Relaxed structures from a DFT study of interstitial Mg in Al7BN8 (Cm)

They can include metastable forms and reference structures, such as a clean host or a free molecule. Learned potentials proposed many of the starting structures, and made any amorphous part.

A periodic cell (Al42B6MgN48, charge +2), relaxed in r2SCAN:
97
Lattice="9.7657 0 0.0055 4.8829 -9.1373 0.0027 -0.0177 0 -10.5579" pbc="T T T"
N 7.997 -9.087 -10.492
Al 9.872 -9.076 -10.537
Al 5.038 -6.057 -10.546
N 12.937 -6.069 -10.53
N 8.011 -2.987 -10.527
Al 12.302 -7.564 -9.672
Al 7.397 -7.513 -9.707
N 10.45 -7.545 -9.678
Al 2.506 -4.603 -9.661
Al 7.403 -4.487 -9.651
Al 2.467 -1.502 -9.75
Al 7.259 -1.505 -9.731
N 10.338 -1.483 -9.652
N 5.51 -7.621 -9.635
N 5.527 -4.517 -9.623
N 10.388 -4.546 -9.62
N 5.402 -1.512 -9.638
Al 9.443 -1.552 -8.055
N 8.106 -7.239 -8.034
Al 4.962 -7.598 -7.881
Al 9.932 -7.438 -7.926
Al 4.999 -4.607 -7.867
Al 9.878 -4.494 -7.867
N 12.802 -7.497 -7.784
N 3.094 -4.778 -7.818
N 7.969 -4.253 -7.768
N 2.937 -1.602 -7.82
N 7.678 -1.571 -7.823
Al 4.997 -1.514 -7.843
B 1.569 -1.441 -7.287
N 0.751 -0.213 -7.074
N 10.251 -9.047 -6.961
N 5.597 -6.114 -6.993
B 12.277 -6.074 -6.97
N 10.667 -5.973 -6.988
Al 7.439 -5.912 -6.991
N 5.662 -3.05 -6.985
B 7.301 -3.001 -6.983
N 10.56 -2.769 -7.031
Al 12.155 -9.061 -6.944
Mg 7.795 -8.798 -6.902
Al 2.672 -3.278 -6.91
N 12.806 -6.055 -5.393
N 7.902 -2.988 -5.425
N 12.888 -9.104 -5.26
Al 4.932 -6.067 -5.27
N 8.046 -6.064 -5.253
Al 4.993 -9.135 -5.215
Al 9.928 -6.057 -5.242
N 3.164 -3.024 -5.202
Al 5.046 -3.023 -5.203
Al 9.785 -2.973 -5.234
Al 9.826 -9.094 -5.108
N 7.996 -9.101 -4.963
N 5.521 -7.578 -4.371
N 5.545 -4.576 -4.351
Al 7.42 -4.556 -4.361
N 10.416 -4.485 -4.388
N 10.462 -7.558 -4.319
Al 12.318 -7.595 -4.336
Al 2.533 -4.53 -4.322
N 5.561 -1.498 -4.316
Al 7.414 -1.461 -4.337
N 10.41 -1.513 -4.328
Al 7.412 -7.519 -4.247
Al 2.537 -1.54 -4.238
Al 4.987 -7.59 -2.574
Al 9.879 -7.545 -2.554
Al 4.997 -4.535 -2.57
Al 9.872 -4.537 -2.59
Al 9.862 -1.477 -2.553
N 12.844 -7.717 -2.503
N 7.965 -4.635 -2.541
N 3.079 -4.425 -2.509
Al 4.986 -1.516 -2.543
N 7.954 -1.358 -2.507
N 7.96 -7.4 -2.447
N 3.07 -1.664 -2.431
N 5.586 -9.101 -1.721
Al 7.424 -9.091 -1.695
N 10.606 -9.102 -1.728
B 12.248 -9.103 -1.724
N 5.743 -6.06 -1.739
Al 12.309 -6.066 -1.693
B 7.391 -6.04 -1.708
N 10.473 -6.03 -1.711
B 2.492 -3.028 -1.707
N 5.577 -3.027 -1.693
Al 7.413 -3.016 -1.712
N 10.618 -3.017 -1.74
N 7.897 -5.998 -0.171
N 12.769 -9.118 -0.126
N 2.99 -3.057 -0.114
Al 4.898 -9.096 -0.03
Al 9.793 -6.049 -0.009
Al 4.883 -3.044 -0.001
Al 9.899 -3.035 -0.02

A periodic cell (Al42B6MgN48), relaxed in r2SCAN:
97
Lattice="9.7657 0 0.0055 4.8829 -9.1373 0.0027 -0.0177 0 -10.5579" pbc="T T T"
N 8.001 -9.097 -10.53
Al 9.874 -9.092 -10.548
Al 5.029 -6.053 -10.539
N 12.926 -6.061 -10.525
N 8.006 -2.999 -10.532
N 10.438 -7.553 -9.681
Al 12.293 -7.558 -9.665
Al 7.398 -7.54 -9.706
Al 2.506 -4.577 -9.657
Al 2.464 -1.503 -9.722
Al 7.305 -1.51 -9.697
N 10.343 -1.479 -9.691
N 5.508 -7.61 -9.636
N 5.511 -4.508 -9.628
Al 7.391 -4.488 -9.642
N 10.386 -4.549 -9.623
N 5.445 -1.51 -9.644
N 8.092 -7.299 -8.015
Al 9.596 -1.52 -8.026
Al 4.956 -7.625 -7.869
Al 9.927 -7.461 -7.918
Al 4.982 -4.591 -7.861
Al 9.872 -4.469 -7.858
N 2.973 -1.613 -7.91
Al 4.934 -1.528 -7.861
N 12.789 -7.485 -7.789
N 3.074 -4.745 -7.806
N 7.951 -4.289 -7.78
N 7.776 -1.595 -7.826
N 0.661 -0.145 -7.057
N 10.281 -9.068 -6.969
Al 12.187 -9.091 -6.962
N 5.585 -6.109 -7.002
B 12.271 -6.063 -6.985
N 10.654 -5.982 -6.998
Al 7.433 -5.941 -6.999
N 5.694 -3.041 -7.005
B 7.319 -2.999 -7.01
N 10.491 -2.841 -7.015
Mg 7.795 -8.878 -6.857
Al 2.643 -3.186 -6.911
B 1.615 -1.406 -6.803
N 12.81 -6.063 -5.399
N 7.89 -3.001 -5.418
N 12.864 -9.095 -5.251
Al 4.933 -6.066 -5.276
N 8.056 -6.048 -5.257
Al 4.971 -9.128 -5.228
Al 9.937 -6.048 -5.249
N 3.244 -3.106 -5.202
Al 5.085 -3.034 -5.218
Al 9.769 -2.985 -5.247
Al 9.887 -9.083 -5.103
N 8.098 -9.016 -4.878
Al 2.439 -1.515 -4.572
N 5.522 -7.574 -4.363
Al 7.431 -4.553 -4.36
N 10.423 -4.487 -4.377
Al 12.328 -7.584 -4.338
N 10.487 -7.53 -4.312
N 5.57 -4.591 -4.347
Al 2.545 -4.536 -4.329
N 5.595 -1.506 -4.326
Al 7.444 -1.466 -4.329
N 10.299 -1.515 -4.295
Al 7.418 -7.486 -4.237
Al 4.988 -7.589 -2.571
Al 9.866 -7.546 -2.562
Al 4.989 -4.536 -2.578
Al 9.874 -4.535 -2.588
Al 4.927 -1.522 -2.591
N 12.845 -7.714 -2.499
N 7.965 -4.624 -2.533
N 3.077 -4.449 -2.517
N 3.022 -1.678 -2.525
Al 9.863 -1.478 -2.531
N 7.947 -1.348 -2.481
N 7.95 -7.377 -2.435
N 5.582 -9.092 -1.718
Al 7.422 -9.123 -1.742
N 10.59 -9.108 -1.744
B 12.241 -9.118 -1.721
N 5.736 -6.053 -1.731
Al 12.302 -6.068 -1.69
B 7.386 -6.041 -1.696
N 10.464 -6.036 -1.706
B 2.488 -3.007 -1.742
N 5.559 -3.018 -1.713
Al 7.397 -3.004 -1.708
N 10.608 -3.025 -1.738
N 7.892 -6.001 -0.155
N 12.767 -9.11 -0.121
N 2.992 -3.045 -0.149
Al 4.901 -9.093 -0.025
Al 9.79 -6.048 -0.001
Al 4.881 -3.024 -0.01
Al 9.898 -3.033 -0.015

A periodic cell (Al42B6MgN48, charge -2), relaxed in r2SCAN:
97
Lattice="9.7657 0 0.0055 4.8829 -9.1373 0.0027 -0.0177 0 -10.5579" pbc="T T T"
N 8.023 -9.102 -10.524
N 12.907 -6.124 -10.523
Al 9.827 -3.045 -10.526
N 7.942 -3.047 -10.408
N 5.52 -7.606 -9.651
Al 7.56 -4.919 -9.657
N 10.329 -4.595 -9.67
Al 12.201 -4.634 -9.679
Al 2.436 -1.457 -9.683
N 10.331 -1.496 -9.668
Al 7.559 -1.177 -9.655
Al 12.32 -7.709 -9.56
N 10.404 -7.622 -9.648
Al 7.435 -7.516 -9.561
N 5.546 -4.53 -9.598
N 5.547 -1.559 -9.597
Mg 6.602 -3.049 -8.484
Al 4.899 -7.627 -7.884
Al 9.781 -7.599 -7.88
Al 4.741 -4.684 -7.864
Al 9.846 -4.585 -7.858
Al 9.84 -1.501 -7.859
Al 4.745 -1.405 -7.863
N 2.888 -4.709 -7.842
N 2.894 -1.38 -7.842
N 7.885 -7.918 -7.705
N 12.769 -7.31 -7.703
N 7.967 -1.807 -7.551
N 7.977 -4.282 -7.548
Al 12.297 -9.121 -7.174
Al 7.414 -6.106 -7.181
N 5.146 -3.044 -7.107
N 5.664 -9.136 -6.996
N 10.417 -9.127 -7.03
N 5.534 -6.096 -7.034
N 10.547 -6.091 -6.994
B 12.177 -6.06 -7.003
Al 2.554 -3.044 -6.989
N 10.449 -3.042 -6.983
B 2.412 -0.032 -7.009
B 7.972 -3.045 -6.723
N 12.756 -6.04 -5.382
N 2.99 -0.05 -5.388
Al 4.963 -9.131 -5.274
N 12.865 -9.128 -5.324
Al 4.894 -6.085 -5.314
N 7.981 -6.098 -5.329
Al 9.845 -6.095 -5.272
Al 4.908 -3.045 -5.299
Al 4.893 -0.005 -5.314
N 3.037 -3.045 -5.196
N 8 -3.045 -5.248
Al 9.919 -3.043 -5.211
Al 7.369 -7.606 -4.46
Al 12.251 -7.621 -4.457
N 5.491 -7.588 -4.398
N 10.374 -7.637 -4.397
N 5.497 -4.564 -4.398
Al 7.382 -4.622 -4.393
N 5.497 -1.525 -4.397
Al 7.382 -1.468 -4.392
Al 2.487 -4.559 -4.33
N 10.387 -4.583 -4.327
Al 2.486 -1.53 -4.33
N 10.387 -1.504 -4.326
N 12.799 -7.718 -2.639
Al 4.948 -7.623 -2.627
Al 9.832 -7.605 -2.626
N 7.918 -7.512 -2.642
N 7.915 -4.675 -2.569
Al 4.956 -4.55 -2.612
Al 9.83 -4.597 -2.565
Al 4.955 -1.539 -2.611
Al 9.829 -1.492 -2.563
N 7.915 -1.415 -2.568
N 3.041 -4.439 -2.498
N 3.038 -1.652 -2.497
B 12.24 -9.115 -1.851
B 7.359 -6.115 -1.857
N 5.681 -6.085 -1.799
N 5.68 -0.003 -1.799
N 5.559 -9.113 -1.726
Al 7.4 -9.098 -1.702
N 10.442 -6.114 -1.726
Al 12.284 -6.131 -1.701
B 2.461 -3.046 -1.708
N 5.54 -3.044 -1.727
Al 7.381 -3.046 -1.654
N 10.565 -3.044 -1.728
N 12.763 -9.061 -0.424
N 7.884 -6.169 -0.432
N 2.984 -3.045 -0.115
Al 4.868 -9.077 0
Al 9.754 -6.151 0
Al 5.048 -6.08 -0.001
Al 4.887 -3.044 -0.019
Al 5.048 -0.011 -0.001

A periodic cell (Al42B6MgN48, charge -4), relaxed in r2SCAN:
97
Lattice="9.7657 0 0.0055 4.8829 -9.1373 0.0027 -0.0177 0 -10.5579" pbc="T T T"
Al 4.881 -9.124 -10.551
N 7.993 -9.114 -10.492
Al 9.832 -3.044 -10.539
Al 4.982 -0.019 -10.517
Al 12.268 -7.588 -9.668
N 10.348 -4.596 -9.679
Al 12.212 -4.612 -9.731
Al 7.382 -1.572 -9.692
N 10.396 -1.504 -9.657
N 5.504 -7.645 -9.598
N 10.39 -7.619 -9.634
Al 7.427 -4.679 -9.592
N 5.501 -4.587 -9.64
N 5.491 -1.573 -9.608
Al 2.498 -1.488 -9.635
Al 7.423 -7.566 -9.549
Al 9.795 -7.647 -7.874
N 2.921 -4.772 -7.907
Al 4.766 -4.647 -7.949
Al 9.795 -4.62 -7.896
Al 10.013 -1.511 -7.862
N 8.07 -1.439 -7.907
Al 4.974 -7.594 -7.82
N 12.817 -7.494 -7.836
N 7.959 -4.041 -7.845
N 2.951 -1.474 -7.772
Al 4.868 -1.548 -7.837
N 7.918 -8.066 -7.693
Al 7.543 -6.318 -7.269
B 7.972 -2.72 -7.18
B 12.199 -6.122 -7.084
N 10.565 -6.138 -7.032
N 5.605 -6.033 -6.981
N 5.164 -3.126 -6.981
N 10.459 -3.091 -6.984
N 0.815 -0.005 -6.956
N 5.56 -0.041 -6.999
Al 12.288 -9.08 -6.933
Al 2.566 -3.151 -6.939
B 2.471 -0.125 -6.933
Mg 6.653 -4.31 -6.287
N 7.961 -2.822 -5.705
N 12.723 -6.093 -5.626
N 7.995 -5.969 -5.357
Al 9.896 -6.088 -5.277
N 3.015 -0.058 -5.343
Al 4.929 -0.01 -5.253
Al 4.975 -9.136 -5.221
N 12.874 -9.115 -5.179
Al 4.803 -6.076 -5.156
Al 9.804 -3.05 -5.211
Al 4.822 -2.984 -5.171
N 3.001 -3.1 -5.126
N 5.539 -7.604 -4.378
N 10.387 -7.622 -4.356
Al 7.403 -7.545 -4.41
N 5.64 -4.5 -4.431
Al 12.322 -7.522 -4.283
N 10.394 -4.595 -4.333
Al 2.458 -1.56 -4.275
Al 7.444 -1.618 -4.256
N 5.504 -1.503 -4.323
N 10.365 -1.519 -4.313
Al 2.554 -4.717 -4.243
Al 7.592 -4.393 -4.065
Al 4.878 -7.572 -2.613
Al 9.865 -7.61 -2.565
N 7.952 -7.548 -2.571
Al 4.893 -4.643 -2.646
Al 9.842 -4.564 -2.546
N 3.043 -1.603 -2.461
Al 4.97 -1.549 -2.539
Al 9.761 -1.512 -2.547
N 12.752 -7.866 -2.409
N 7.954 -4.919 -2.36
N 2.998 -4.248 -2.39
N 7.882 -1.281 -2.376
Al 12.345 -6.077 -1.843
Al 7.429 -3.089 -1.84
N 5.53 -9.105 -1.721
Al 7.376 -9.105 -1.683
B 7.386 -6.183 -1.703
N 5.724 -6.131 -1.736
N 10.472 -6.096 -1.708
N 5.55 -3.106 -1.745
B 2.467 -2.982 -1.671
N 10.58 -3.003 -1.696
N 5.672 -0.014 -1.691
B 7.359 -0.003 -1.66
N 7.871 -6.192 -0.222
N 3.016 -3.017 -0.065
N 7.883 -0.006 -0.062
Al 5.038 -6.121 -0.003
Al 9.749 -6.126 0.002
N 12.92 -6.102 -0.026
Al 4.93 -3.087 -0.013
N 7.987 -3.096 -0.011

A periodic cell (Al42B6MgN48, charge -3, atomic moments summing to 0.4 μB), relaxed in r2SCAN:
97
Lattice="9.7657 0 0.0055 4.8829 -9.1373 0.0027 -0.0177 0 -10.5579" pbc="T T T"
Al 4.884 -9.128 -10.552
N 8.004 -9.124 -10.5
Al 5.025 -6.121 -10.549
Al 9.719 -6.126 -10.531
N 12.904 -6.102 -10.541
Al 9.845 -3.052 -10.542
Al 4.993 -0.013 -10.517
N 10.353 -4.596 -9.668
Al 12.212 -4.614 -9.691
Al 7.387 -1.564 -9.707
Al 2.502 -1.5 -9.651
N 10.401 -1.509 -9.669
N 5.504 -7.651 -9.599
Al 7.422 -7.585 -9.555
N 10.394 -7.618 -9.623
Al 12.268 -7.587 -9.633
Al 7.429 -4.658 -9.605
N 5.504 -4.583 -9.64
N 5.496 -1.571 -9.612
Al 9.791 -7.634 -7.867
N 2.929 -4.783 -7.862
Al 4.773 -4.644 -7.949
Al 9.784 -4.632 -7.89
N 7.951 -4.033 -7.855
Al 10.016 -1.513 -7.873
N 8.072 -1.435 -7.919
Al 4.981 -7.6 -7.822
N 12.823 -7.484 -7.792
N 2.95 -1.474 -7.788
Al 4.868 -1.544 -7.842
N 7.911 -8.065 -7.698
Al 7.557 -6.317 -7.267
B 7.973 -2.715 -7.189
N 10.587 -6.136 -7.002
B 12.205 -6.123 -7.032
N 5.616 -6.035 -6.989
Al 2.56 -3.136 -6.951
N 5.165 -3.123 -6.982
N 10.455 -3.092 -6.989
N 0.814 -0.009 -6.959
N 5.553 -0.036 -7
Al 12.28 -9.092 -6.942
B 2.46 -0.123 -6.943
Mg 6.66 -4.298 -6.3
N 7.959 -2.825 -5.706
N 12.746 -6.094 -5.511
Al 9.879 -6.085 -5.27
N 7.985 -5.967 -5.349
N 3.005 -0.05 -5.349
Al 4.914 -0.013 -5.259
Al 4.857 -6.08 -5.198
Al 4.823 -2.979 -5.177
Al 9.799 -3.044 -5.225
Al 0.09 -0.008 -5.229
N 7.988 -0.002 -5.197
N 2.998 -3.077 -5.142
N 5.523 -7.603 -4.376
N 10.373 -7.623 -4.354
Al 7.395 -7.547 -4.409
N 5.624 -4.507 -4.427
Al 12.282 -7.6 -4.322
Al 2.508 -4.641 -4.283
N 10.379 -4.588 -4.327
Al 7.441 -1.625 -4.261
Al 2.456 -1.546 -4.283
N 5.502 -1.501 -4.326
N 10.365 -1.522 -4.315
Al 7.586 -4.396 -4.068
Al 4.915 -7.6 -2.602
N 7.939 -7.56 -2.571
Al 9.845 -7.605 -2.562
Al 4.946 -4.619 -2.627
Al 9.763 -1.524 -2.553
N 12.772 -7.779 -2.461
Al 9.818 -4.568 -2.538
N 3.049 -1.637 -2.469
Al 4.979 -1.538 -2.542
N 7.937 -4.925 -2.361
N 3.024 -4.341 -2.438
N 7.885 -1.241 -2.392
Al 7.438 -3.068 -1.854
N 5.536 -9.123 -1.721
Al 7.382 -9.131 -1.684
N 10.564 -9.129 -1.696
B 12.239 -9.103 -1.673
B 7.376 -6.188 -1.698
N 5.705 -6.133 -1.736
N 10.453 -6.095 -1.694
Al 12.307 -6.078 -1.741
N 5.56 -3.089 -1.741
B 2.474 -3.018 -1.691
N 10.597 -3.026 -1.708
N 7.859 -6.193 -0.215
N 12.767 -9.118 -0.076
N 3.02 -3.044 -0.084
Al 4.935 -3.083 -0.011
N 7.998 -3.084 -0.031

A periodic cell (Al42B6MgN48, charge -1, atomic moments summing to 0.4 μB), relaxed in r2SCAN:
97
Lattice="9.7657 0 0.0055 4.8829 -9.1373 0.0027 -0.0177 0 -10.5579" pbc="T T T"
Al 5.021 -6.08 -10.551
N 8.026 -9.126 -10.534
N 12.901 -6.124 -10.521
Al 9.835 -3.042 -10.539
N 7.947 -3.032 -10.426
Al 7.547 -4.804 -9.7
N 10.304 -4.61 -9.673
Al 12.19 -4.634 -9.687
Al 2.431 -1.471 -9.688
N 10.328 -1.498 -9.672
Al 12.317 -7.712 -9.563
N 5.513 -7.609 -9.649
Al 7.406 -7.584 -9.61
N 10.394 -7.615 -9.641
N 5.55 -4.529 -9.591
N 5.546 -1.56 -9.588
Al 7.567 -1.197 -9.649
Mg 6.551 -3.037 -8.444
Al 4.882 -7.625 -7.883
Al 9.823 -7.616 -7.865
Al 4.713 -4.69 -7.863
Al 9.849 -1.485 -7.864
Al 4.729 -1.392 -7.865
N 7.906 -7.826 -7.751
N 2.862 -4.705 -7.848
Al 9.918 -4.569 -7.849
N 2.885 -1.336 -7.845
N 12.759 -7.308 -7.706
N 7.997 -4.356 -7.64
N 7.974 -1.85 -7.58
Al 7.424 0.001 -7.185
Al 7.379 -6.103 -7.082
N 5.091 -3.045 -7.106
N 5.675 -9.11 -7
B 7.291 -9.128 -7.018
N 5.519 -6.092 -7.025
N 10.54 -6.096 -6.99
B 12.171 -6.064 -6.995
Al 2.576 -3.023 -6.991
N 10.454 -3.023 -6.98
N 5.543 -0.003 -7.028
B 8.011 -3.098 -6.765
N 12.747 -6.042 -5.385
N 2.991 -0.023 -5.404
Al 4.969 -9.123 -5.273
N 12.871 -9.136 -5.34
Al 4.882 -6.082 -5.299
N 7.981 -6.095 -5.298
Al 9.85 -6.096 -5.261
N 8.003 -3.079 -5.288
Al 4.898 -3.047 -5.29
Al 4.898 -0.008 -5.311
N 3.028 -3.041 -5.193
Al 9.927 -3.041 -5.208
Al 12.253 -7.632 -4.457
N 5.492 -7.582 -4.388
Al 7.368 -7.601 -4.428
N 10.374 -7.642 -4.395
N 5.498 -4.563 -4.388
Al 7.382 -4.622 -4.364
N 5.501 -1.53 -4.403
Al 7.389 -1.482 -4.416
Al 2.485 -4.558 -4.329
N 10.385 -4.582 -4.327
Al 2.485 -1.521 -4.341
N 10.386 -1.499 -4.332
N 12.804 -7.721 -2.637
Al 4.951 -7.624 -2.617
Al 9.838 -7.61 -2.625
N 7.922 -7.505 -2.606
Al 4.959 -4.55 -2.602
Al 9.832 -4.593 -2.566
Al 4.959 -1.54 -2.616
Al 9.828 -1.492 -2.57
N 7.915 -1.42 -2.583
N 7.917 -4.683 -2.534
N 3.044 -4.441 -2.497
N 3.041 -1.653 -2.508
B 12.237 -9.115 -1.852
N 5.697 -6.085 -1.775
B 7.357 -6.12 -1.812
N 5.684 -0.006 -1.798
N 5.559 -9.118 -1.725
Al 7.399 -9.116 -1.708
N 10.45 -6.113 -1.74
Al 12.291 -6.133 -1.707
B 2.462 -3.05 -1.724
N 5.541 -3.042 -1.722
Al 7.381 -3.03 -1.666
N 10.571 -3.045 -1.734
N 12.756 -9.069 -0.418
N 7.905 -6.174 -0.341
N 2.981 -3.052 -0.112
Al 4.861 -9.083 -0.006
Al 9.788 -6.159 -0.03
Al 4.883 -3.039 -0.018
Al 5.057 -0.016 -0.001

A periodic cell (Al42B6MgN48, charge +1, atomic moments summing to 0.5 μB), relaxed in r2SCAN:
97
Lattice="9.7657 0 0.0055 4.8829 -9.1373 0.0027 -0.0177 0 -10.5579" pbc="T T T"
N 8 -9.094 -10.507
Al 9.875 -9.085 -10.538
Al 5.032 -6.055 -10.543
N 12.931 -6.063 -10.529
N 8.007 -2.994 -10.531
Al 12.298 -7.56 -9.67
Al 7.396 -7.526 -9.708
N 10.445 -7.548 -9.68
Al 2.505 -4.589 -9.66
Al 2.458 -1.505 -9.728
Al 7.284 -1.51 -9.709
N 10.337 -1.478 -9.685
N 5.507 -7.615 -9.638
N 5.52 -4.514 -9.626
Al 7.398 -4.488 -9.646
N 10.386 -4.547 -9.624
N 5.423 -1.513 -9.637
N 8.1 -7.269 -8.029
Al 9.54 -1.524 -8.041
Al 4.96 -7.616 -7.873
Al 9.931 -7.448 -7.922
Al 4.993 -4.6 -7.865
Al 9.872 -4.473 -7.863
N 2.945 -1.611 -7.876
Al 4.945 -1.524 -7.851
N 12.792 -7.492 -7.786
N 3.086 -4.763 -7.812
N 7.955 -4.272 -7.772
N 7.742 -1.585 -7.826
N 0.702 -0.166 -7.063
N 10.262 -9.061 -6.967
Al 12.171 -9.082 -6.954
N 5.591 -6.112 -6.999
B 12.276 -6.072 -6.981
N 10.661 -5.974 -6.995
Al 7.436 -5.929 -6.997
N 5.677 -3.042 -6.994
B 7.314 -2.997 -6.999
N 10.521 -2.815 -7.02
B 1.604 -1.429 -7.037
Mg 7.788 -8.838 -6.891
Al 2.651 -3.238 -6.916
N 12.807 -6.058 -5.396
N 7.9 -2.994 -5.42
N 12.879 -9.103 -5.255
Al 4.933 -6.068 -5.275
N 8.051 -6.058 -5.256
Al 4.99 -9.127 -5.225
Al 9.932 -6.052 -5.248
N 3.19 -3.05 -5.201
Al 5.059 -3.027 -5.213
Al 9.784 -2.979 -5.243
Al 9.846 -9.09 -5.111
N 8.029 -9.07 -4.935
N 5.518 -7.573 -4.363
N 5.552 -4.58 -4.351
Al 7.424 -4.555 -4.363
N 10.419 -4.488 -4.38
Al 12.32 -7.592 -4.34
N 10.468 -7.549 -4.318
Al 2.537 -4.534 -4.328
Al 2.518 -1.534 -4.314
N 5.571 -1.5 -4.321
Al 7.424 -1.465 -4.337
N 10.385 -1.511 -4.321
Al 7.412 -7.504 -4.247
Al 4.985 -7.587 -2.573
Al 9.874 -7.545 -2.557
Al 4.994 -4.535 -2.575
Al 9.872 -4.537 -2.59
Al 4.971 -1.516 -2.559
Al 9.863 -1.477 -2.55
N 12.841 -7.715 -2.502
N 7.963 -4.631 -2.539
N 3.079 -4.432 -2.514
N 3.056 -1.667 -2.468
N 7.953 -1.356 -2.502
N 7.956 -7.393 -2.444
N 5.585 -9.096 -1.726
Al 7.423 -9.1 -1.708
N 10.601 -9.103 -1.733
B 12.246 -9.106 -1.72
N 5.739 -6.055 -1.735
Al 12.305 -6.065 -1.692
B 7.388 -6.038 -1.705
N 10.468 -6.032 -1.709
B 2.491 -3.024 -1.716
N 5.57 -3.023 -1.701
Al 7.407 -3.012 -1.71
N 10.614 -3.02 -1.743
N 7.894 -6 -0.166
N 12.767 -9.114 -0.125
N 2.99 -3.051 -0.134
Al 4.899 -9.094 -0.033
Al 9.79 -6.049 -0.005
Al 4.882 -3.035 -0.003
Al 9.896 -3.032 -0.019

A periodic cell (Al42B6MgN48, charge +2), relaxed in r2SCAN:
97
Lattice="9.7657 0 0.0055 4.8829 -9.1373 0.0027 -0.0177 0 -10.5579" pbc="T T T"
Al 9.862 -9.126 -10.53
N 12.917 -6.152 -10.526
Al 5.017 -6.145 -10.516
N 3.118 -0.018 -10.534
Al 9.747 -0.047 -10.501
N 8.06 -3.042 -10.419
Al 2.604 -1.617 -9.823
Al 7.381 -4.665 -9.687
Al 2.562 -4.648 -9.673
N 10.463 -4.598 -9.662
N 5.382 -1.571 -9.656
Al 7.214 -1.51 -9.657
N 5.502 -7.683 -9.589
Al 7.373 -7.683 -9.616
N 10.351 -7.597 -9.588
Al 12.249 -7.608 -9.61
N 5.505 -4.576 -9.609
N 10.414 -1.566 -9.582
Mg 8.907 -2.885 -8.402
N 8.192 -4.78 -8.024
N 2.992 -1.805 -7.999
Al 10.066 -4.839 -7.869
Al 4.856 -1.558 -7.866
Al 9.824 -7.685 -7.81
Al 4.944 -7.589 -7.834
N 12.82 -7.558 -7.762
N 3.052 -4.856 -7.794
Al 4.971 -4.613 -7.831
Al 1.156 -1.426 -7.799
N 7.916 -7.76 -7.702
N 7.604 -1.657 -7.732
N 5.581 -6.091 -6.965
Al 7.427 -6.043 -6.975
Al 2.567 -3.291 -6.96
N 10.442 -3.104 -7.046
N 5.463 -0.061 -6.966
Al 12.208 -9.135 -6.939
N 5.812 -9.001 -6.886
N 10.675 -6.245 -6.931
B 12.277 -6.219 -6.946
N 5.607 -3.048 -6.926
B 7.279 -8.669 -6.679
B 7.05 -2.668 -6.735
N 12.781 -6.12 -5.37
N 7.797 -2.974 -5.399
N 7.866 -9.06 -5.335
Al 9.736 -3.036 -5.317
Al 4.959 -9.122 -5.196
Al 9.768 -9.128 -5.229
Al 4.905 -6.097 -5.241
N 8.016 -6.064 -5.228
Al 9.889 -6.119 -5.218
N 3.098 -3.063 -5.235
Al 4.949 -3.057 -5.16
N 7.985 0 -5.226
Al 2.48 -4.571 -4.351
N 10.356 -4.537 -4.385
Al 2.472 -1.555 -4.361
N 10.361 -1.551 -4.377
N 5.492 -7.593 -4.305
N 10.389 -7.643 -4.314
Al 12.265 -7.644 -4.319
Al 7.365 -7.519 -4.278
N 5.501 -4.598 -4.325
Al 7.364 -4.576 -4.34
N 5.471 -1.495 -4.318
Al 7.347 -1.453 -4.28
Al 4.978 -4.589 -2.554
Al 9.835 -4.607 -2.598
Al 9.844 -1.521 -2.584
N 12.805 -7.777 -2.483
Al 4.948 -7.651 -2.53
Al 9.851 -7.618 -2.547
N 7.933 -7.498 -2.489
N 7.932 -4.693 -2.498
N 3.053 -4.482 -2.539
N 3.044 -1.66 -2.531
Al 4.958 -1.549 -2.539
N 7.932 -1.409 -2.47
B 2.496 -3.107 -1.783
N 10.615 -3.069 -1.802
N 5.717 -6.12 -1.708
B 7.348 -6.145 -1.694
N 10.44 -6.097 -1.707
Al 12.279 -6.122 -1.688
N 5.583 -3.069 -1.698
Al 7.423 -3.059 -1.652
N 0.655 -0.035 -1.676
Al 2.493 -0.009 -1.704
N 5.712 -0.011 -1.707
B 7.341 -0.003 -1.689
N 7.879 -6.154 -0.158
N 3.014 -3.141 -0.236
Al 10.028 -3.086 -0.075
N 7.857 -0.024 -0.075
Al 9.779 -6.105 0.006
Al 4.899 -3.105 -0.013
